Relaxed structures: F-43m ZnSe(100) on Pa-3 RuS2(100)

2 cells of ZnSe(100) on 1 of RuS2(100), with [001] along [010]; the film is strained by −0.5% and −0.5% in the plane and +0.6% along its normal. The learned potential PET-MAD placed the film on the substrate, for up to three pairs of terminations. DFT then relaxed up to 6 Å on each side of the interface, with the rest of the substrate held and the rest of the film rigid, and the same atoms of each slab alone.

The interface (16 Ru, 32 S, 14 Se and 14 Zn atoms), relaxed in r2SCAN+rVV10:
76
Lattice="5.6178 0 0 0 5.6178 0 0 0 53.76" pbc="T T F"
S 4.988 0.564 6.786
S 3.441 3.375 6.79
Ru 5.586 2.696 7.487
Ru 2.845 5.503 7.489
S 2.179 2.099 7.993
S 0.631 4.908 7.994
S 4.995 2.156 9.557
S 3.435 4.965 9.561
Ru 2.824 2.804 10.201
Ru 5.607 5.613 10.2
S 2.17 0.631 10.842
S 0.641 3.44 10.84
S 4.989 0.629 12.384
S 3.438 3.438 12.384
Ru 2.809 0 13.013
Ru 0 2.809 13.013
S 2.18 2.18 13.642
S 0.629 4.989 13.642
S 4.989 2.18 15.193
S 3.438 4.989 15.193
Ru 0 0 15.822
Ru 2.809 2.809 15.822
S 2.18 0.629 16.451
S 0.629 3.438 16.451
S 4.989 0.629 18.002
S 3.438 3.438 18.002
Ru 2.809 0 18.631
Ru 0 2.809 18.631
S 2.18 2.18 19.259
S 0.629 4.989 19.259
S 4.989 2.18 20.811
S 3.438 4.989 20.811
Ru 0 0 21.44
Ru 2.809 2.809 21.44
S 2.18 0.629 22.068
S 0.629 3.438 22.068
S 4.982 0.632 23.613
S 3.442 3.441 23.612
Ru 5.612 2.806 24.246
Ru 2.811 5.614 24.247
S 2.18 2.181 24.886
S 0.623 4.983 24.887
S 4.97 2.149 26.434
S 3.456 4.945 26.435
Ru 2.776 2.756 27.021
Ru 0.029 5.562 27.009
S 2.194 0.62 27.571
S 0.592 3.397 27.631
Zn 1.664 4.981 29.486
Se 5.315 0.628 29.698
Se 3.055 3.129 29.704
Zn 1.392 1.899 31.025
Zn 4.301 4.642 31.191
Se 2.769 0.427 32.526
Se 0.044 3.219 32.588
Zn 4.195 1.814 33.961
Zn 1.419 4.653 33.991
Se 5.616 0.424 35.392
Se 2.807 3.233 35.392
Zn 1.403 1.828 36.813
Zn 4.212 4.637 36.813
Se 2.807 0.424 38.233
Se 5.616 3.233 38.233
Zn 4.212 1.828 39.653
Zn 1.403 4.637 39.653
Se 5.616 0.424 41.073
Se 2.807 3.233 41.073
Zn 1.403 1.828 42.493
Zn 4.212 4.637 42.493
Se 2.813 0.413 43.913
Se 5.606 3.239 43.913
Zn 4.208 1.828 45.347
Zn 1.399 4.637 45.349
Se 0.174 0.603 46.818
Se 2.631 3.058 46.819
Zn 4.209 4.643 46.945

The strained slab of F-43m ZnSe(100) alone (14 Se and 14 Zn atoms), relaxed in r2SCAN+rVV10:
28
Lattice="5.6178 0 0 0 5.6178 0 0 0 30.72" pbc="T T F"
Zn 1.39 4.661 6.653
Se 5.429 0.625 6.777
Se 2.971 3.079 6.775
Zn 1.394 1.849 8.246
Zn 4.201 4.658 8.244
Se 2.785 0.432 9.683
Se 5.617 3.266 9.684
Zn 4.202 1.848 11.088
Zn 1.394 4.657 11.109
Se 5.604 0.442 12.515
Se 2.795 3.251 12.515
Zn 1.391 1.846 13.935
Zn 4.2 4.655 13.935
Se 2.795 0.442 15.355
Se 5.604 3.251 15.355
Zn 4.2 1.846 16.775
Zn 1.391 4.655 16.775
Se 5.604 0.442 18.195
Se 2.795 3.251 18.195
Zn 1.391 1.846 19.616
Zn 4.2 4.655 19.616
Se 2.801 0.431 21.035
Se 5.595 3.257 21.036
Zn 4.196 1.846 22.469
Zn 1.387 4.655 22.471
Se 0.162 0.621 23.941
Se 2.619 3.076 23.941
Zn 4.197 4.661 24.067

The interface (16 Ru, 32 S, 14 Se and 14 Zn atoms), relaxed in r2SCAN+rVV10:
76
Lattice="5.6178 0 0 0 5.6178 0 0 0 56" pbc="T T F"
S 4.988 0.564 6.601
S 3.441 3.375 6.606
Ru 5.586 2.696 7.303
Ru 2.845 5.503 7.305
S 2.179 2.099 7.808
S 0.631 4.908 7.81
S 4.995 2.156 9.373
S 3.435 4.965 9.376
Ru 2.824 2.804 10.016
Ru 5.607 5.613 10.016
S 2.17 0.631 10.657
S 0.641 3.44 10.656
S 4.989 0.629 12.2
S 3.438 3.438 12.2
Ru 2.809 0 12.828
Ru 0 2.809 12.828
S 2.18 2.18 13.457
S 0.629 4.989 13.457
S 4.989 2.18 15.008
S 3.438 4.989 15.008
Ru 0 0 15.637
Ru 2.809 2.809 15.637
S 2.18 0.629 16.266
S 0.629 3.438 16.266
S 4.989 0.629 17.817
S 3.438 3.438 17.817
Ru 2.809 0 18.446
Ru 0 2.809 18.446
S 2.18 2.18 19.075
S 0.629 4.989 19.075
S 4.989 2.18 20.626
S 3.438 4.989 20.626
Ru 0 0 21.255
Ru 2.809 2.809 21.255
S 2.18 0.629 21.884
S 0.629 3.438 21.884
S 4.983 0.624 23.432
S 3.444 3.444 23.423
Ru 0 2.805 24.06
Ru 2.8 5.616 24.073
S 2.164 2.173 24.694
S 0.62 4.98 24.694
S 4.968 2.143 26.246
S 3.431 4.931 26.268
Ru 2.75 2.749 26.763
Ru 5.6 5.554 26.827
S 2.098 0.645 27.436
S 0.604 3.416 27.483
Se 4.928 0.563 29.176
Zn 1.564 0.68 29.874
Zn 4.521 4.496 30.769
Se 0.095 2.774 31.78
Se 2.683 0.03 31.877
Zn 4.129 1.607 33.189
Zn 1.213 4.268 33.308
Se 5.464 0.133 34.661
Se 2.703 2.912 34.671
Zn 1.282 1.515 36.082
Zn 4.091 4.324 36.082
Se 2.686 0.111 37.503
Se 5.495 2.92 37.503
Zn 4.091 1.515 38.923
Zn 1.282 4.324 38.923
Se 5.495 0.111 40.343
Se 2.686 2.92 40.343
Zn 1.282 1.515 41.763
Zn 4.091 4.324 41.763
Se 2.686 0.111 43.183
Se 5.495 2.92 43.183
Zn 4.103 1.531 44.597
Zn 1.266 4.311 44.598
Se 5.495 0.113 46.034
Se 2.686 2.921 46.035
Zn 1.626 1.176 47.365
Zn 3.747 4.672 47.365
Se 2.677 0.105 49.093

The strained slab of F-43m ZnSe(100) alone (14 Se and 14 Zn atoms), relaxed in r2SCAN+rVV10:
28
Lattice="5.6178 0 0 0 5.6178 0 0 0 33.6" pbc="T T F"
Se 5.365 0.281 6.613
Zn 0.796 1.325 8.359
Zn 4.319 4.85 8.357
Se 2.558 0.278 9.693
Se 5.366 3.088 9.692
Zn 3.942 1.704 11.126
Zn 1.171 4.473 11.126
Se 5.366 0.281 12.531
Se 2.557 3.09 12.555
Zn 1.152 1.686 13.959
Zn 3.96 4.495 13.959
Se 2.556 0.282 15.379
Se 5.365 3.091 15.379
Zn 3.96 1.686 16.799
Zn 1.152 4.495 16.799
Se 5.365 0.282 18.22
Se 2.556 3.091 18.22
Zn 1.152 1.686 19.64
Zn 3.96 4.495 19.64
Se 2.556 0.282 21.06
Se 5.365 3.091 21.06
Zn 3.973 1.702 22.474
Zn 1.136 4.482 22.475
Se 5.364 0.284 23.911
Se 2.556 3.092 23.911
Zn 1.496 1.347 25.242
Zn 3.617 4.843 25.242
Se 2.547 0.276 26.969
